Relaxed crystal structures

Cu2HgSnTe4 (I-42m), relaxed in HSEsol:
{"group": "I-42m", "cell": {"a": 6.196, "c": 12.204}, "sites": [["Cu", "4d", 0, 0.5, 0.25], ["Hg", "2a", 0, 0, 0], ["Sn", "2b", 0, 0, 0.5], ["Te", "8i", 0.247, 0.247, 0.3594]]}

Cu12Hg6Sn5SiTe24 (C2), relaxed in HSEsol:
{"group": "C2", "cell": {"a": 19.39, "b": 12.205, "c": 12.425, "beta": 108.7}, "sites": [["Si", "2a", 0, -0.0002, 0], ["Sn", "2b", 0, -0.0006, 0.5], ["Sn", "4c", 0.3343, 0.0002, 0.1668], ["Sn", "4c", 0.3326, -0.0009, 0.6667], ["Hg", "2a", 0, 0.5008, 0], ["Hg", "2b", 0, 0.4992, 0.5], ["Hg", "4c", 0.3327, 0.5, 0.1638], ["Hg", "4c", 0.3349, 0.5, 0.67], ["Cu", "4c", -0.0001, 0.2441, 0.2463], ["Cu", "4c", 0.3356, 0.2541, 0.918], ["Cu", "4c", 0.3333, 0.2481, 0.415], ["Cu", "4c", 0.1649, 0.246, 0.082], ["Cu", "4c", 0.1661, 0.2507, 0.582], ["Cu", "4c", 0.5002, 0.2554, 0.2466], ["Te", "4c", 0.0763, 0.1292, 0.1515], ["Te", "4c", 0.0764, 0.8712, 0.9238], ["Te", "4c", 0.0827, 0.1391, 0.6647], ["Te", "4c", 0.0829, 0.8594, 0.4189], ["Te", "4c", 0.4172, 0.1417, 0.3295], ["Te", "4c", 0.2532, 0.1422, 0.003], ["Te", "4c", 0.4161, 0.8591, 0.0843], ["Te", "4c", 0.2517, 0.86, 0.2487], ["Te", "4c", 0.4152, 0.1407, 0.8305], ["Te", "4c", 0.2502, 0.1394, 0.5006], ["Te", "4c", 0.4165, 0.8576, 0.588], ["Te", "4c", 0.2516, 0.8575, 0.7513]]}

Cu11Hg6ZnSn5BTe24 (P1), relaxed in HSEsol:
{"group": "P1", "cell": {"a": 11.414, "b": 12.15, "c": 12.385, "alpha": 89.95, "beta": 105.66, "gamma": 57.82}, "sites": [["B", "1a", -0.0024, 0.0006, -0.0016], ["Zn", "1a", 0.0001, 0.2389, 0.2405], ["Sn", "1a", 0.0038, -0.0035, 0.5021], ["Sn", "1a", 0.6673, 0.6694, 0.1687], ["Sn", "1a", 0.3312, 0.3352, 0.8326], ["Sn", "1a", 0.6629, 0.6663, 0.667], ["Sn", "1a", 0.3392, 0.3304, 0.3309], ["Hg", "1a", 0.0066, 0.5014, -0.0035], ["Hg", "1a", -0.0071, 0.5052, 0.5035], ["Hg", "1a", 0.6667, 0.1586, 0.1505], ["Hg", "1a", 0.3283, 0.8301, 0.8419], ["Hg", "1a", 0.6799, 0.1626, 0.6802], ["Hg", "1a", 0.3261, 0.8379, 0.3266], ["Cu", "1a", -0.0007, 0.2371, 0.758], ["Cu", "1a", 0.6762, 0.9219, 0.9194], ["Cu", "1a", 0.3217, 0.6003, 0.0782], ["Cu", "1a", 0.6675, 0.9147, 0.413], ["Cu", "1a", 0.335, 0.5797, 0.587], ["Cu", "1a", 0.3268, 0.0777, 0.0807], ["Cu", "1a", 0.6738, 0.4003, 0.9176], ["Cu", "1a", 0.3329, 0.0819, 0.5811], ["Cu", "1a", 0.6666, 0.4184, 0.4191], ["Cu", "1a", -0.0001, 0.7627, 0.2415], ["Cu", "1a", -0.0003, 0.7626, 0.7572], ["Te", "1a", 0.1444, 0.0429, 0.1371], ["Te", "1a", 0.8612, 0.1883, 0.8625], ["Te", "1a", 0.1372, 0.8135, 0.9301], ["Te", "1a", 0.8617, 0.9498, 0.068], ["Te", "1a", 0.1679, 0.0544, 0.6662], ["Te", "1a", 0.828, 0.2197, 0.3341], ["Te", "1a", 0.1676, 0.7744, 0.4193], ["Te", "1a", 0.8329, 0.9438, 0.58], ["Te", "1a", 0.8385, 0.7251, 0.3285], ["Te", "1a", 0.1631, 0.5624, 0.6719], ["Te", "1a", 0.5092, 0.8887, 0.0013], ["Te", "1a", 0.4892, 0.3996, 0.9972], ["Te", "1a", 0.8283, 0.4494, 0.0783], ["Te", "1a", 0.1683, 0.2734, 0.9147], ["Te", "1a", 0.5032, 0.6081, 0.2484], ["Te", "1a", 0.4957, 0.1122, 0.7498], ["Te", "1a", 0.8289, 0.7275, 0.8287], ["Te", "1a", 0.1704, 0.5576, 0.1696], ["Te", "1a", 0.5007, 0.888, 0.498], ["Te", "1a", 0.502, 0.3858, 0.5022], ["Te", "1a", 0.8336, 0.4374, 0.5913], ["Te", "1a", 0.1681, 0.2759, 0.4128], ["Te", "1a", 0.5037, 0.6039, 0.7548], ["Te", "1a", 0.497, 0.1072, 0.2448]]}

Cu11Hg6ZnSn5BTe24 (P1), relaxed in r2SCAN:
{"group": "P1", "cell": {"a": 11.579, "b": 12.227, "c": 12.445, "alpha": 89.93, "beta": 105.5, "gamma": 58.12}, "sites": [["B", "1a", -0.002, 0.0001, -0.0021], ["Zn", "1a", 0.0001, 0.2389, 0.241], ["Sn", "1a", 0.0039, -0.0035, 0.5022], ["Sn", "1a", 0.6683, 0.6689, 0.1689], ["Sn", "1a", 0.3308, 0.3357, 0.8325], ["Sn", "1a", 0.6635, 0.666, 0.6672], ["Sn", "1a", 0.3379, 0.3308, 0.3305], ["Hg", "1a", 0.0077, 0.5011, -0.0037], ["Hg", "1a", -0.0085, 0.5068, 0.5039], ["Hg", "1a", 0.6644, 0.1598, 0.1499], ["Hg", "1a", 0.3313, 0.8285, 0.8422], ["Hg", "1a", 0.6784, 0.1646, 0.6789], ["Hg", "1a", 0.3276, 0.8384, 0.3278], ["Cu", "1a", -0.0003, 0.2373, 0.7578], ["Cu", "1a", 0.6765, 0.9236, 0.9183], ["Cu", "1a", 0.3218, 0.6022, 0.0794], ["Cu", "1a", 0.6672, 0.9164, 0.4123], ["Cu", "1a", 0.3343, 0.5814, 0.5873], ["Cu", "1a", 0.3272, 0.0759, 0.0791], ["Cu", "1a", 0.674, 0.3989, 0.9189], ["Cu", "1a", 0.3328, 0.0814, 0.5813], ["Cu", "1a", 0.6661, 0.4177, 0.4193], ["Cu", "1a", 0.0004, 0.7624, 0.2416], ["Cu", "1a", -0.0013, 0.7627, 0.7567], ["Te", "1a", 0.1453, 0.0429, 0.1369], ["Te", "1a", 0.8605, 0.1895, 0.862], ["Te", "1a", 0.1382, 0.8122, 0.9291], ["Te", "1a", 0.8609, 0.9496, 0.0683], ["Te", "1a", 0.1685, 0.0557, 0.6673], ["Te", "1a", 0.8269, 0.2213, 0.3338], ["Te", "1a", 0.1681, 0.7726, 0.4187], ["Te", "1a", 0.8323, 0.9425, 0.5802], ["Te", "1a", 0.8384, 0.7284, 0.3285], ["Te", "1a", 0.1628, 0.5654, 0.6719], ["Te", "1a", 0.5106, 0.8905, 0.0007], ["Te", "1a", 0.4883, 0.4029, 0.9978], ["Te", "1a", 0.8289, 0.447, 0.0775], ["Te", "1a", 0.168, 0.271, 0.9148], ["Te", "1a", 0.5035, 0.6065, 0.2495], ["Te", "1a", 0.4957, 0.1107, 0.7489], ["Te", "1a", 0.8295, 0.7296, 0.8297], ["Te", "1a", 0.1697, 0.5609, 0.1687], ["Te", "1a", 0.5014, 0.8908, 0.4978], ["Te", "1a", 0.5003, 0.3894, 0.5024], ["Te", "1a", 0.8337, 0.4347, 0.591], ["Te", "1a", 0.1676, 0.2744, 0.414], ["Te", "1a", 0.505, 0.5999, 0.7556], ["Te", "1a", 0.4952, 0.1051, 0.2434]]}

Cu11Hg6CdSn5BTe24 (P1), relaxed in HSEsol:
{"group": "P1", "cell": {"a": 11.437, "b": 12.191, "c": 12.419, "alpha": 89.9, "beta": 105.65, "gamma": 57.8}, "sites": [["B", "1a", -0.0003, -0.0027, -0.0033], ["Cd", "1a", 0.0018, 0.2383, 0.2419], ["Sn", "1a", 0.0028, -0.0044, 0.504], ["Sn", "1a", 0.665, 0.6724, 0.1679], ["Sn", "1a", 0.3313, 0.3352, 0.8327], ["Sn", "1a", 0.6628, 0.6665, 0.6672], ["Sn", "1a", 0.3422, 0.3309, 0.3322], ["Hg", "1a", 0.0073, 0.5041, -0.0042], ["Hg", "1a", -0.0077, 0.5091, 0.5053], ["Hg", "1a", 0.6661, 0.1564, 0.1495], ["Hg", "1a", 0.3285, 0.8304, 0.8421], ["Hg", "1a", 0.6805, 0.1628, 0.6802], ["Hg", "1a", 0.3282, 0.8342, 0.3274], ["Cu", "1a", -0.0003, 0.237, 0.758], ["Cu", "1a", 0.6781, 0.9214, 0.9205], ["Cu", "1a", 0.3227, 0.5992, 0.0779], ["Cu", "1a", 0.6666, 0.9152, 0.4129], ["Cu", "1a", 0.3332, 0.5816, 0.5866], ["Cu", "1a", 0.3275, 0.0791, 0.0781], ["Cu", "1a", 0.6715, 0.3997, 0.9147], ["Cu", "1a", 0.3374, 0.0786, 0.5849], ["Cu", "1a", 0.6652, 0.4212, 0.4221], ["Cu", "1a", 0.0003, 0.7621, 0.2418], ["Cu", "1a", -0.0008, 0.7621, 0.7568], ["Te", "1a", 0.1526, 0.0328, 0.1332], ["Te", "1a", 0.8626, 0.187, 0.8628], ["Te", "1a", 0.1378, 0.8111, 0.9283], ["Te", "1a", 0.8636, 0.9485, 0.0683], ["Te", "1a", 0.1676, 0.0544, 0.6661], ["Te", "1a", 0.8184, 0.2184, 0.3384], ["Te", "1a", 0.1661, 0.7755, 0.4193], ["Te", "1a", 0.8319, 0.9431, 0.5809], ["Te", "1a", 0.8376, 0.7261, 0.3281], ["Te", "1a", 0.164, 0.5632, 0.6736], ["Te", "1a", 0.5088, 0.8901, 0], ["Te", "1a", 0.4902, 0.3981, 0.9975], ["Te", "1a", 0.8198, 0.46, 0.0699], ["Te", "1a", 0.1667, 0.2758, 0.9142], ["Te", "1a", 0.5051, 0.606, 0.248], ["Te", "1a", 0.4978, 0.1118, 0.7521], ["Te", "1a", 0.8279, 0.729, 0.8277], ["Te", "1a", 0.1715, 0.5576, 0.1703], ["Te", "1a", 0.5002, 0.8875, 0.4977], ["Te", "1a", 0.5018, 0.3874, 0.5042], ["Te", "1a", 0.8348, 0.4385, 0.592], ["Te", "1a", 0.1768, 0.2787, 0.4228], ["Te", "1a", 0.5023, 0.6051, 0.7535], ["Te", "1a", 0.4951, 0.1075, 0.2448]]}

Cu12Hg5InSn5BTe24 (P1), relaxed in HSEsol:
{"group": "P1", "cell": {"a": 11.393, "b": 12.16, "c": 12.363, "alpha": 89.99, "beta": 105.68, "gamma": 57.76}, "sites": [["B", "1a", -0.0013, 0.0028, -0.0006], ["Cu", "1a", 0.0008, 0.2362, 0.2417], ["Sn", "1a", -0.0027, -0.0034, 0.4977], ["Sn", "1a", 0.6708, 0.6621, 0.1683], ["Sn", "1a", 0.3309, 0.3351, 0.833], ["Sn", "1a", 0.6656, 0.6681, 0.6654], ["Sn", "1a", 0.337, 0.3293, 0.3332], ["Hg", "1a", 0.0018, 0.4992, 0.001], ["Hg", "1a", -0.0005, 0.4982, 0.4984], ["Hg", "1a", 0.6722, 0.1591, 0.1585], ["In", "1a", 0.3286, 0.8336, 0.8402], ["Hg", "1a", 0.6783, 0.1634, 0.6788], ["Hg", "1a", 0.3195, 0.8423, 0.3191], ["Cu", "1a", -0.0012, 0.2388, 0.7583], ["Cu", "1a", 0.677, 0.9231, 0.919], ["Cu", "1a", 0.3243, 0.5967, 0.0788], ["Cu", "1a", 0.6654, 0.9141, 0.4124], ["Cu", "1a", 0.3329, 0.5801, 0.5867], ["Cu", "1a", 0.3242, 0.0778, 0.0809], ["Cu", "1a", 0.6749, 0.4014, 0.9195], ["Cu", "1a", 0.333, 0.084, 0.5798], ["Cu", "1a", 0.6677, 0.4154, 0.4193], ["Cu", "1a", -0.0001, 0.7616, 0.2409], ["Cu", "1a", 0.0008, 0.7599, 0.7574], ["Te", "1a", 0.1386, 0.0495, 0.1368], ["Te", "1a", 0.8602, 0.189, 0.8613], ["Te", "1a", 0.1391, 0.8125, 0.93], ["Te", "1a", 0.8626, 0.9505, 0.0684], ["Te", "1a", 0.166, 0.0543, 0.6645], ["Te", "1a", 0.8341, 0.2207, 0.3352], ["Te", "1a", 0.1679, 0.774, 0.4188], ["Te", "1a", 0.8313, 0.942, 0.5809], ["Te", "1a", 0.8364, 0.7252, 0.3266], ["Te", "1a", 0.1619, 0.5611, 0.6709], ["Te", "1a", 0.5092, 0.888, 0.0019], ["Te", "1a", 0.4915, 0.3969, 0.9978], ["Te", "1a", 0.833, 0.4407, 0.0838], ["Te", "1a", 0.1679, 0.2743, 0.9155], ["Te", "1a", 0.5034, 0.607, 0.2495], ["Te", "1a", 0.4952, 0.1124, 0.7499], ["Te", "1a", 0.8307, 0.726, 0.8315], ["Te", "1a", 0.1708, 0.5559, 0.1698], ["Te", "1a", 0.4972, 0.8883, 0.496], ["Te", "1a", 0.5016, 0.3862, 0.5026], ["Te", "1a", 0.8337, 0.438, 0.5906], ["Te", "1a", 0.1648, 0.2723, 0.4083], ["Te", "1a", 0.5038, 0.6052, 0.7546], ["Te", "1a", 0.4967, 0.1075, 0.2447]]}

Cu11Hg6CdSn5BTe24 (P1), relaxed in HSEsol:
{"group": "P1", "cell": {"a": 11.516, "b": 11.479, "c": 11.492, "alpha": 73.84, "beta": 99.26, "gamma": 107.69}, "sites": [["B", "1a", -0.0053, 0.0002, -0.0024], ["Cd", "1a", 0.3608, 0.0004, 0.1173], ["Sn", "1a", 0.1638, 0.3353, 0.4952], ["Sn", "1a", 0.3338, 0.6645, 0.9952], ["Sn", "1a", 0.5058, -0.0001, 0.5055], ["Sn", "1a", 0.6685, 0.3395, 1.0001], ["Sn", "1a", 0.8332, 0.6624, 0.5056], ["Hg", "1a", 0.2442, 1.0008, 0.7444], ["Hg", "1a", 0.4227, 0.3486, 0.2445], ["Hg", "1a", 0.5809, 0.6608, 0.7527], ["Hg", "1a", 0.7697, -0.0015, 0.2568], ["Hg", "1a", 0.9157, 0.3206, 0.7607], ["Hg", "1a", 0.064, 0.6679, 0.2393], ["Cu", "1a", 0.5433, 0.3291, 0.6294], ["Cu", "1a", 0.721, 0.679, 0.1232], ["Cu", "1a", 0.8811, 0.0037, 0.6379], ["Cu", "1a", 0.0351, 0.323, 0.1165], ["Cu", "1a", 0.2066, 0.6676, 0.6225], ["Cu", "1a", 0.2807, 0.3242, 0.8739], ["Cu", "1a", 0.4636, 0.6646, 0.3809], ["Cu", "1a", 0.638, 0.001, 0.8786], ["Cu", "1a", 0.7941, 0.3335, 0.3758], ["Cu", "1a", 0.9601, 0.6805, 0.8799], ["Cu", "1a", 0.1123, -0.0017, 0.3599], ["Te", "1a", 0.1913, 0.0826, 0.9371], ["Te", "1a", 0.9953, 0.0819, 0.1596], ["Te", "1a", 0.8633, 0.0601, 0.8349], ["Te", "1a", 0.9331, 0.7838, 0.0418], ["Te", "1a", 0.4082, 0.4246, 0.4512], ["Te", "1a", 0.1572, 0.4275, 0.6901], ["Te", "1a", 0.0068, 0.4031, 0.2969], ["Te", "1a", 0.0865, 0.0757, 0.543], ["Te", "1a", 0.5756, 0.7604, 0.948], ["Te", "1a", 0.3192, 0.7393, 0.1994], ["Te", "1a", 0.1728, 0.7368, 0.8045], ["Te", "1a", 0.2542, 0.4054, 0.0506], ["Te", "1a", 0.7471, 0.0933, 0.4516], ["Te", "1a", 0.4952, 0.0891, 0.7021], ["Te", "1a", 0.3416, 0.0808, 0.3201], ["Te", "1a", 0.4231, 0.7412, 0.554], ["Te", "1a", 0.9075, 0.4372, 0.9448], ["Te", "1a", 0.667, 0.436, 0.1939], ["Te", "1a", 0.5009, 0.397, 0.8093], ["Te", "1a", 0.6038, 0.0795, 0.0558], ["Te", "1a", 0.0712, 0.7595, 0.4441], ["Te", "1a", 0.8246, 0.7614, 0.6953], ["Te", "1a", 0.6777, 0.736, 0.3092], ["Te", "1a", 0.7592, 0.4024, 0.5585]]}

Cu11MgHg6Sn5BTe24 (P1), relaxed in HSEsol:
{"group": "P1", "cell": {"a": 11.43, "b": 12.186, "c": 12.42, "alpha": 89.86, "beta": 105.63, "gamma": 57.79}, "sites": [["B", "1a", -0.0005, -0.003, -0.0039], ["Mg", "1a", 0.0026, 0.239, 0.2429], ["Sn", "1a", 0.003, -0.0044, 0.5042], ["Sn", "1a", 0.6652, 0.6721, 0.1682], ["Sn", "1a", 0.3316, 0.3351, 0.833], ["Sn", "1a", 0.6626, 0.6665, 0.667], ["Sn", "1a", 0.3423, 0.3311, 0.3322], ["Hg", "1a", 0.0073, 0.5036, -0.0041], ["Hg", "1a", -0.008, 0.5096, 0.5057], ["Hg", "1a", 0.6672, 0.1565, 0.1499], ["Hg", "1a", 0.3289, 0.83, 0.8423], ["Hg", "1a", 0.6801, 0.1628, 0.6798], ["Hg", "1a", 0.3267, 0.8365, 0.3264], ["Cu", "1a", -0.0003, 0.2371, 0.7579], ["Cu", "1a", 0.6779, 0.9211, 0.9205], ["Cu", "1a", 0.3228, 0.5993, 0.078], ["Cu", "1a", 0.6664, 0.9153, 0.4127], ["Cu", "1a", 0.3335, 0.5816, 0.5869], ["Cu", "1a", 0.3273, 0.0787, 0.0789], ["Cu", "1a", 0.6729, 0.3994, 0.9156], ["Cu", "1a", 0.3368, 0.0794, 0.5847], ["Cu", "1a", 0.6651, 0.421, 0.4213], ["Cu", "1a", 0.0005, 0.7623, 0.2419], ["Cu", "1a", -0.001, 0.762, 0.7566], ["Te", "1a", 0.1492, 0.0355, 0.1325], ["Te", "1a", 0.8622, 0.1868, 0.8622], ["Te", "1a", 0.1377, 0.8108, 0.9279], ["Te", "1a", 0.8635, 0.9483, 0.0679], ["Te", "1a", 0.1678, 0.0542, 0.6664], ["Te", "1a", 0.8212, 0.2184, 0.3382], ["Te", "1a", 0.1664, 0.7756, 0.4194], ["Te", "1a", 0.8316, 0.9431, 0.5806], ["Te", "1a", 0.8376, 0.7262, 0.3281], ["Te", "1a", 0.164, 0.5632, 0.6735], ["Te", "1a", 0.5088, 0.89, 0.0004], ["Te", "1a", 0.4904, 0.3982, 0.9975], ["Te", "1a", 0.8219, 0.4579, 0.0724], ["Te", "1a", 0.167, 0.2753, 0.9143], ["Te", "1a", 0.504, 0.6073, 0.2482], ["Te", "1a", 0.4977, 0.1118, 0.7521], ["Te", "1a", 0.8279, 0.7286, 0.8277], ["Te", "1a", 0.1713, 0.5577, 0.1701], ["Te", "1a", 0.4999, 0.8879, 0.4977], ["Te", "1a", 0.5018, 0.3876, 0.504], ["Te", "1a", 0.8345, 0.4384, 0.5916], ["Te", "1a", 0.1758, 0.2793, 0.4218], ["Te", "1a", 0.5029, 0.6045, 0.754], ["Te", "1a", 0.4955, 0.1079, 0.2446]]}

Cu11Hg6ZnSn5BTe24 (P1), relaxed in HSEsol:
{"group": "P1", "cell": {"a": 11.476, "b": 11.451, "c": 11.473, "alpha": 73.86, "beta": 99.33, "gamma": 107.67}, "sites": [["B", "1a", -0.0025, -0.0004, 0.0003], ["Zn", "1a", 0.3612, 0.0001, 0.1177], ["Sn", "1a", 0.1643, 0.3352, 0.496], ["Sn", "1a", 0.3343, 0.6672, 0.9956], ["Sn", "1a", 0.5057, 0, 0.5024], ["Sn", "1a", 0.6659, 0.3372, 0.0006], ["Sn", "1a", 0.8334, 0.6629, 0.5053], ["Hg", "1a", 0.2459, 0.0017, 0.7486], ["Hg", "1a", 0.4215, 0.3451, 0.2443], ["Hg", "1a", 0.5809, 0.6609, 0.7523], ["Hg", "1a", 0.7651, -0.0015, 0.253], ["Hg", "1a", 0.9156, 0.3205, 0.7608], ["Hg", "1a", 0.0671, 0.6693, 0.2402], ["Cu", "1a", 0.5428, 0.3304, 0.6273], ["Cu", "1a", 0.7209, 0.6788, 0.123], ["Cu", "1a", 0.8828, 0.0041, 0.6378], ["Cu", "1a", 0.0351, 0.3224, 0.1174], ["Cu", "1a", 0.2067, 0.6661, 0.6241], ["Cu", "1a", 0.2818, 0.3215, 0.8769], ["Cu", "1a", 0.4609, 0.6671, 0.3772], ["Cu", "1a", 0.6385, 0.0024, 0.8793], ["Cu", "1a", 0.7948, 0.3336, 0.3753], ["Cu", "1a", 0.9593, 0.679, 0.8809], ["Cu", "1a", 0.1158, -0.0006, 0.3592], ["Te", "1a", 0.1987, 0.0794, 0.9469], ["Te", "1a", 0.9937, 0.0812, 0.1611], ["Te", "1a", 0.866, 0.0599, 0.8364], ["Te", "1a", 0.9338, 0.7831, 0.0431], ["Te", "1a", 0.4079, 0.4264, 0.4481], ["Te", "1a", 0.1584, 0.4258, 0.6924], ["Te", "1a", 0.0082, 0.4045, 0.297], ["Te", "1a", 0.0896, 0.0754, 0.5439], ["Te", "1a", 0.5761, 0.7612, 0.9473], ["Te", "1a", 0.3221, 0.7528, 0.195], ["Te", "1a", 0.1723, 0.7372, 0.8047], ["Te", "1a", 0.254, 0.4074, 0.0507], ["Te", "1a", 0.748, 0.0932, 0.4505], ["Te", "1a", 0.4959, 0.0901, 0.6994], ["Te", "1a", 0.3427, 0.0766, 0.3098], ["Te", "1a", 0.4228, 0.741, 0.5535], ["Te", "1a", 0.9058, 0.4352, 0.9458], ["Te", "1a", 0.6664, 0.4356, 0.1937], ["Te", "1a", 0.5005, 0.3972, 0.8082], ["Te", "1a", 0.5916, 0.0758, 0.0558], ["Te", "1a", 0.0723, 0.7598, 0.4452], ["Te", "1a", 0.8249, 0.7615, 0.6954], ["Te", "1a", 0.6767, 0.7354, 0.3087], ["Te", "1a", 0.7596, 0.4025, 0.5581]]}

Cu11Hg6BeAlSn5Te24 (P1), relaxed in HSE06:
{"group": "P1", "cell": {"a": 11.618, "b": 12.359, "c": 12.578, "alpha": 89.94, "beta": 105.64, "gamma": 57.8}, "sites": [["Be", "1a", -0.0081, 0.0022, -0.0043], ["Al", "1a", 0.004, 0.2424, 0.2458], ["Sn", "1a", 0.0069, -0.0041, 0.5036], ["Sn", "1a", 0.6634, 0.6712, 0.1704], ["Sn", "1a", 0.3338, 0.3329, 0.832], ["Sn", "1a", 0.6631, 0.6661, 0.6681], ["Sn", "1a", 0.3387, 0.3322, 0.3283], ["Hg", "1a", 0.0145, 0.5011, -0.0081], ["Hg", "1a", -0.0176, 0.5158, 0.5081], ["Hg", "1a", 0.6616, 0.1538, 0.1393], ["Hg", "1a", 0.322, 0.8284, 0.8415], ["Hg", "1a", 0.682, 0.1645, 0.6826], ["Hg", "1a", 0.3286, 0.8396, 0.3323], ["Cu", "1a", -0.0029, 0.2422, 0.7548], ["Cu", "1a", 0.6707, 0.9188, 0.9203], ["Cu", "1a", 0.323, 0.5954, 0.0767], ["Cu", "1a", 0.6695, 0.9158, 0.4166], ["Cu", "1a", 0.3373, 0.5793, 0.5851], ["Cu", "1a", 0.331, 0.0812, 0.086], ["Cu", "1a", 0.6718, 0.4045, 0.9148], ["Cu", "1a", 0.3331, 0.0802, 0.5829], ["Cu", "1a", 0.6643, 0.4207, 0.4153], ["Cu", "1a", -0.003, 0.7605, 0.2441], ["Cu", "1a", 0.0028, 0.7575, 0.7555], ["Te", "1a", 0.149, 0.05, 0.1476], ["Te", "1a", 0.8554, 0.1997, 0.8558], ["Te", "1a", 0.1414, 0.8037, 0.9278], ["Te", "1a", 0.8559, 0.9422, 0.0704], ["Te", "1a", 0.1669, 0.0551, 0.6665], ["Te", "1a", 0.8317, 0.2185, 0.3321], ["Te", "1a", 0.1662, 0.7763, 0.4187], ["Te", "1a", 0.836, 0.9453, 0.5809], ["Te", "1a", 0.8344, 0.7254, 0.3292], ["Te", "1a", 0.1676, 0.5577, 0.6708], ["Te", "1a", 0.5032, 0.8868, 0.0021], ["Te", "1a", 0.4913, 0.3966, 0.9956], ["Te", "1a", 0.8304, 0.4495, 0.0817], ["Te", "1a", 0.1715, 0.2716, 0.9138], ["Te", "1a", 0.4983, 0.6121, 0.2471], ["Te", "1a", 0.497, 0.1118, 0.7497], ["Te", "1a", 0.8279, 0.7273, 0.8276], ["Te", "1a", 0.1691, 0.5581, 0.1697], ["Te", "1a", 0.5044, 0.887, 0.5018], ["Te", "1a", 0.5009, 0.3849, 0.4984], ["Te", "1a", 0.829, 0.441, 0.5886], ["Te", "1a", 0.1679, 0.2799, 0.4147], ["Te", "1a", 0.5023, 0.6078, 0.753], ["Te", "1a", 0.5008, 0.1092, 0.249]]}
